Relaxed crystal structures

Cs3Rb(O2)3 (R-3c), relaxed in r2SCAN+rVV10:
{"group": "R-3c", "cell": {"a": 12.888, "c": 9.032}, "sites": [["Cs", "18e", 0.4419, 0, 0.25], ["Rb", "6b", 0, 0, 0], ["O", "36f", 0.031, 0.1949, 0.3161]]}

LiO3 (Cmcm), relaxed in r2SCAN+rVV10:
{"group": "Cmcm", "cell": {"a": 2.926, "b": 5.861, "c": 8.835}, "sites": [["Li", "4a", 0, 0, 0], ["O", "8f", 0, 0.3217, 0.1206], ["O", "4c", 0, 0.4429, 0.25]]}

LiO3 (P42nm), relaxed in r2SCAN+rVV10:
{"group": "P4_2nm", "cell": {"a": 3.975, "c": 5.572}, "sites": [["Li", "2a", 0, 0, 0], ["O", "4c", 0.1973, 0.1973, 0.3106], ["O", "2a", 0, 0, 0.4487]]}

LiO2 (Pbca), relaxed in r2SCAN+rVV10:
{"group": "Pbca", "cell": {"a": 4.789, "b": 4.838, "c": 4.821}, "sites": [["Li", "4a", 0, 0, 0], ["O", "8c", 0.0876, 0.093, 0.4462]]}
